Relaxed structures: Fd-3m C(110) on Ama2 Sr2SnS4(010)

8 cells of C(110) on 1 of Sr2SnS4(010), with [001] along [001]; the film is strained by +2.2% and −0.7% in the plane and −0.1% along its normal. The learned potential PET-MAD placed the film on the substrate, for up to three pairs of terminations. DFT then relaxed up to 6 Å on each side of the interface, with the rest of the substrate held and the rest of the film rigid, and the same atoms of each slab alone.

The interface (C176H16S32Sn8Sr16), relaxed in r2SCAN+rVV10:
248
Lattice="7.2748 0 0 0 9.9942 0 0 0 48" pbc="T T F"
Sr 0.208 0.11 6.51
S 5.874 2.491 6.627
S 1.167 7.399 6.556
Sr 3.696 7.238 8.037
S 2.452 0.713 8.225
Sn 4.101 2.502 8.203
S 2.704 4.449 8.262
Sn 0.107 7.332 8.729
S 5.862 9.205 8.67
S 5.97 5.468 8.971
Sr 0.353 2.994 9.147
S 5.095 2.353 10.411
S 1.844 7.452 10.41
Sr 3.577 9.965 11.071
Sr 3.781 4.912 11.155
S 1.905 2.499 11.723
S 4.982 7.496 11.81
Sr 0.284 7.496 13.055
S 6.074 0.548 13.425
Sn 0.196 2.499 13.395
S 6.074 4.449 13.425
S 2.436 5.546 13.918
Sn 3.834 7.496 13.948
S 2.436 9.446 13.918
Sr 3.922 2.499 14.288
S 1.344 2.499 15.533
S 5.542 7.496 15.62
Sr 7.27 0 16.253
Sr 7.27 4.997 16.253
S 5.542 2.499 16.886
S 1.344 7.496 16.974
Sr 3.922 7.496 18.219
S 2.436 0.548 18.588
Sn 3.834 2.499 18.558
S 2.436 4.449 18.588
S 6.074 5.546 19.081
Sn 0.196 7.496 19.111
S 6.074 9.446 19.081
Sr 0.284 2.499 19.451
S 4.982 2.499 20.696
S 1.905 7.496 20.783
Sr 3.718 0.026 21.46
Sr 3.567 4.89 21.539
S 1.716 2.438 22.034
S 5.027 7.37 22.314
Sr 0.365 8.026 23.255
S 5.928 0.364 23.711
Sn 0.039 2.292 23.72
S 5.683 4.055 23.984
S 2.283 5.849 24.096
Sn 3.825 7.653 24.385
S 2.551 9.633 24.352
Sr 4.123 1.936 25.515
S 1.236 2.313 25.84
Sr 0.361 5.017 25.936
S 5.364 7.007 26.239
C 5.921 7.416 28.049
C 6.741 6.16 28.138
C 6.675 8.713 28.141
C 3.07 1.177 28.154
C 6.667 1.206 28.204
C 2.348 2.431 28.208
C 5.964 2.423 28.158
C 3.052 3.683 28.172
C 6.681 3.678 28.17
C 2.347 4.932 28.171
C 6.017 4.925 28.219
C 3.033 6.181 28.221
C 2.336 7.428 28.201
C 3.035 8.667 28.198
C 2.368 9.93 28.219
C 5.99 9.928 28.151
C 0.455 1.194 29.237
C 1.295 2.439 29.244
C 4.939 2.43 29.248
C 4.093 3.682 29.241
C 4.939 4.932 29.234
C 4.107 6.184 29.24
C 1.278 7.431 29.245
C 4.962 7.428 29.242
C 0.43 8.681 29.225
C 4.105 8.674 29.237
C 1.283 9.931 29.229
C 4.937 9.926 29.23
C 4.092 1.182 29.257
C 0.448 3.683 29.251
C 1.293 4.936 29.254
C 0.43 6.185 29.272
C 3.15 1.183 30.532
C 6.782 1.185 30.532
C 2.25 2.436 30.532
C 5.88 2.432 30.529
C 3.152 3.684 30.53
C 6.786 3.683 30.535
C 2.245 4.931 30.527
C 5.886 4.934 30.534
C 3.147 6.18 30.533
C 6.791 6.184 30.539
C 2.244 7.432 30.53
C 5.886 7.434 30.521
C 3.148 8.678 30.531
C 6.785 8.686 30.525
C 2.247 9.929 30.529
C 5.88 9.928 30.523
C 0.425 1.187 31.781
C 4.062 1.187 31.781
C 1.335 2.437 31.781
C 4.972 2.437 31.781
C 0.425 3.686 31.781
C 4.062 3.686 31.781
C 1.335 4.935 31.781
C 4.972 4.935 31.781
C 0.425 6.184 31.781
C 4.062 6.184 31.781
C 1.335 7.434 31.781
C 4.972 7.434 31.781
C 0.425 8.683 31.781
C 4.062 8.683 31.781
C 1.335 9.932 31.781
C 4.972 9.932 31.781
C 3.153 1.187 33.039
C 6.791 1.187 33.039
C 2.244 2.437 33.039
C 5.881 2.437 33.039
C 3.153 3.686 33.039
C 6.791 3.686 33.039
C 2.244 4.935 33.039
C 5.881 4.935 33.039
C 3.153 6.184 33.039
C 6.791 6.184 33.039
C 2.244 7.434 33.039
C 5.881 7.434 33.039
C 3.153 8.683 33.039
C 6.791 8.683 33.039
C 2.244 9.932 33.039
C 5.881 9.932 33.039
C 0.425 1.187 34.297
C 4.062 1.187 34.297
C 1.335 2.437 34.297
C 4.972 2.437 34.297
C 0.425 3.686 34.297
C 4.062 3.686 34.297
C 1.335 4.935 34.297
C 4.972 4.935 34.297
C 0.425 6.184 34.297
C 4.062 6.184 34.297
C 1.335 7.434 34.297
C 4.972 7.434 34.297
C 0.425 8.683 34.297
C 4.062 8.683 34.297
C 1.335 9.932 34.297
C 4.972 9.932 34.297
C 3.153 1.187 35.554
C 6.791 1.187 35.554
C 2.244 2.437 35.554
C 5.881 2.437 35.554
C 3.153 3.686 35.554
C 6.791 3.686 35.554
C 2.244 4.935 35.554
C 5.881 4.935 35.554
C 3.153 6.184 35.554
C 6.791 6.184 35.554
C 2.244 7.434 35.554
C 5.881 7.434 35.554
C 3.153 8.683 35.554
C 6.791 8.683 35.554
C 2.244 9.932 35.554
C 5.881 9.932 35.554
C 0.425 1.187 36.812
C 4.062 1.187 36.812
C 1.335 2.437 36.812
C 4.972 2.437 36.812
C 0.425 3.686 36.812
C 4.062 3.686 36.812
C 1.335 4.935 36.812
C 4.972 4.935 36.812
C 0.425 6.184 36.812
C 4.062 6.184 36.812
C 1.335 7.434 36.812
C 4.972 7.434 36.812
C 0.425 8.683 36.812
C 4.062 8.683 36.812
C 1.335 9.932 36.812
C 4.972 9.932 36.812
C 3.154 1.187 38.063
C 6.791 1.187 38.063
C 2.244 2.436 38.063
C 5.881 2.436 38.063
C 3.154 3.685 38.063
C 6.791 3.685 38.063
C 2.244 4.934 38.063
C 5.881 4.934 38.063
C 3.154 6.184 38.063
C 6.791 6.184 38.063
C 2.244 7.433 38.063
C 5.881 7.433 38.063
C 3.154 8.682 38.063
C 6.791 8.682 38.063
C 2.244 9.932 38.063
C 5.881 9.932 38.063
C 0.43 1.186 39.317
C 4.068 1.186 39.317
C 1.331 2.435 39.317
C 4.968 2.435 39.317
C 0.43 3.684 39.317
C 4.068 3.684 39.317
C 1.331 4.934 39.317
C 4.968 4.934 39.317
C 0.43 6.183 39.317
C 4.068 6.183 39.317
C 1.331 7.433 39.317
C 4.968 7.433 39.317
C 0.43 8.681 39.317
C 4.068 8.681 39.317
C 1.331 9.931 39.317
C 4.968 9.931 39.317
C 3.133 1.186 40.536
C 6.77 1.186 40.536
C 2.268 2.435 40.536
C 5.905 2.435 40.536
C 3.133 3.684 40.536
C 6.77 3.684 40.536
C 2.268 4.933 40.536
C 5.905 4.933 40.536
C 3.133 6.183 40.536
C 6.77 6.183 40.536
C 2.268 7.432 40.536
C 5.905 7.432 40.536
C 3.133 8.681 40.536
C 6.77 8.681 40.536
C 2.268 9.93 40.536
C 5.905 9.93 40.536
H 0.087 1.185 41.455
H 3.725 1.185 41.455
H 1.677 2.433 41.456
H 5.314 2.433 41.456
H 0.087 3.683 41.455
H 3.725 3.683 41.455
H 1.677 4.932 41.456
H 5.314 4.932 41.456
H 0.087 6.182 41.455
H 3.725 6.182 41.455
H 1.677 7.431 41.456
H 5.314 7.431 41.456
H 0.087 8.68 41.455
H 3.725 8.68 41.455
H 1.677 9.929 41.456
H 5.314 9.929 41.456

The strained slab of Fd-3m C(110) alone (C176H16), relaxed in r2SCAN+rVV10:
192
Lattice="7.2748 0 0 0 9.9942 0 0 0 26.88" pbc="T T F"
C 2.442 0.005 6.817
C 6.077 0.016 6.817
C 3.123 1.256 6.814
C 6.765 1.262 6.814
C 2.439 2.506 6.816
C 6.079 2.511 6.814
C 3.126 3.754 6.816
C 6.763 3.761 6.81
C 2.441 5.003 6.816
C 6.078 5.01 6.817
C 3.125 6.253 6.812
C 6.762 6.259 6.816
C 2.442 7.502 6.814
C 6.078 7.508 6.816
C 3.127 8.751 6.812
C 6.759 8.76 6.814
C 5.017 2.504 7.848
C 0.545 3.761 7.85
C 4.182 6.257 7.849
C 0.545 8.757 7.848
C 1.383 0.01 7.853
C 5.017 0.011 7.853
C 0.551 1.262 7.85
C 4.178 1.257 7.854
C 1.382 2.514 7.854
C 4.185 3.756 7.853
C 1.383 5.009 7.852
C 5.017 5.008 7.853
C 0.548 6.257 7.851
C 1.382 7.508 7.85
C 5.018 7.504 7.85
C 4.184 8.754 7.85
C 2.335 0.008 9.146
C 5.973 0.005 9.145
C 3.232 1.259 9.15
C 6.873 1.257 9.143
C 2.333 2.508 9.146
C 5.968 2.505 9.142
C 3.234 3.756 9.146
C 6.872 3.754 9.147
C 2.334 5.006 9.145
C 5.97 5.003 9.145
C 3.235 6.256 9.145
C 6.872 6.253 9.145
C 2.332 7.503 9.145
C 5.969 7.502 9.143
C 6.873 8.749 9.145
C 3.234 8.751 9.144
C 1.42 0.006 10.395
C 5.057 0.006 10.395
C 0.51 1.256 10.395
C 4.148 1.256 10.395
C 1.42 2.505 10.395
C 5.057 2.505 10.395
C 0.51 3.754 10.395
C 4.148 3.754 10.395
C 1.42 5.004 10.395
C 5.057 5.004 10.395
C 0.51 6.253 10.395
C 4.148 6.253 10.395
C 1.42 7.502 10.395
C 5.057 7.502 10.395
C 0.51 8.751 10.395
C 4.148 8.751 10.395
C 2.329 0.006 11.652
C 5.966 0.006 11.652
C 3.239 1.256 11.652
C 6.876 1.256 11.652
C 2.329 2.505 11.652
C 5.966 2.505 11.652
C 3.239 3.754 11.652
C 6.876 3.754 11.652
C 2.329 5.004 11.652
C 5.966 5.004 11.652
C 3.239 6.253 11.652
C 6.876 6.253 11.652
C 2.329 7.502 11.652
C 5.966 7.502 11.652
C 3.239 8.751 11.652
C 6.876 8.751 11.652
C 1.42 0.006 12.91
C 5.057 0.006 12.91
C 0.51 1.256 12.91
C 4.148 1.256 12.91
C 1.42 2.505 12.91
C 5.057 2.505 12.91
C 0.51 3.754 12.91
C 4.148 3.754 12.91
C 1.42 5.004 12.91
C 5.057 5.004 12.91
C 0.51 6.253 12.91
C 4.148 6.253 12.91
C 1.42 7.502 12.91
C 5.057 7.502 12.91
C 0.51 8.751 12.91
C 4.148 8.751 12.91
C 2.329 0.006 14.168
C 5.966 0.006 14.168
C 3.239 1.256 14.168
C 6.876 1.256 14.168
C 2.329 2.505 14.168
C 5.966 2.505 14.168
C 3.239 3.754 14.168
C 6.876 3.754 14.168
C 2.329 5.004 14.168
C 5.966 5.004 14.168
C 3.239 6.253 14.168
C 6.876 6.253 14.168
C 2.329 7.502 14.168
C 5.966 7.502 14.168
C 3.239 8.751 14.168
C 6.876 8.751 14.168
C 1.42 0.006 15.425
C 5.057 0.006 15.425
C 0.51 1.256 15.425
C 4.148 1.256 15.425
C 1.42 2.505 15.425
C 5.057 2.505 15.425
C 0.51 3.754 15.425
C 4.148 3.754 15.425
C 1.42 5.004 15.425
C 5.057 5.004 15.425
C 0.51 6.253 15.425
C 4.148 6.253 15.425
C 1.42 7.502 15.425
C 5.057 7.502 15.425
C 0.51 8.751 15.425
C 4.148 8.751 15.425
C 2.329 0.006 16.676
C 5.967 0.006 16.676
C 3.239 1.255 16.677
C 6.876 1.255 16.677
C 2.329 2.504 16.676
C 5.967 2.504 16.676
C 3.239 3.754 16.677
C 6.876 3.754 16.677
C 2.329 5.003 16.676
C 5.967 5.003 16.676
C 3.239 6.252 16.677
C 6.876 6.252 16.677
C 2.329 7.502 16.676
C 5.967 7.502 16.676
C 3.239 8.751 16.677
C 6.876 8.751 16.677
C 1.416 0.005 17.931
C 5.054 0.005 17.931
C 0.515 1.254 17.93
C 4.153 1.254 17.93
C 1.416 2.504 17.931
C 5.054 2.504 17.931
C 0.515 3.753 17.93
C 4.153 3.753 17.93
C 1.416 5.002 17.931
C 5.054 5.002 17.931
C 0.515 6.251 17.93
C 4.153 6.251 17.93
C 1.416 7.501 17.931
C 5.054 7.501 17.931
C 0.515 8.75 17.93
C 4.153 8.75 17.93
C 2.353 0.005 19.15
C 5.991 0.005 19.15
C 3.218 1.254 19.15
C 6.855 1.254 19.15
C 2.353 2.503 19.15
C 5.991 2.503 19.15
C 3.218 3.753 19.15
C 6.855 3.753 19.15
C 2.353 5.002 19.15
C 5.991 5.002 19.15
C 3.218 6.251 19.15
C 6.855 6.251 19.15
C 2.353 7.5 19.15
C 5.991 7.5 19.15
C 3.218 8.75 19.15
C 6.855 8.75 19.15
H 1.762 0.004 20.07
H 5.4 0.004 20.07
H 0.172 1.253 20.068
H 3.81 1.253 20.068
H 1.762 2.502 20.07
H 5.4 2.502 20.07
H 0.172 3.752 20.068
H 3.81 3.752 20.068
H 1.762 5.001 20.07
H 5.4 5.001 20.07
H 0.172 6.25 20.068
H 3.81 6.25 20.068
H 1.762 7.499 20.07
H 5.4 7.499 20.07
H 0.172 8.749 20.068
H 3.81 8.749 20.068
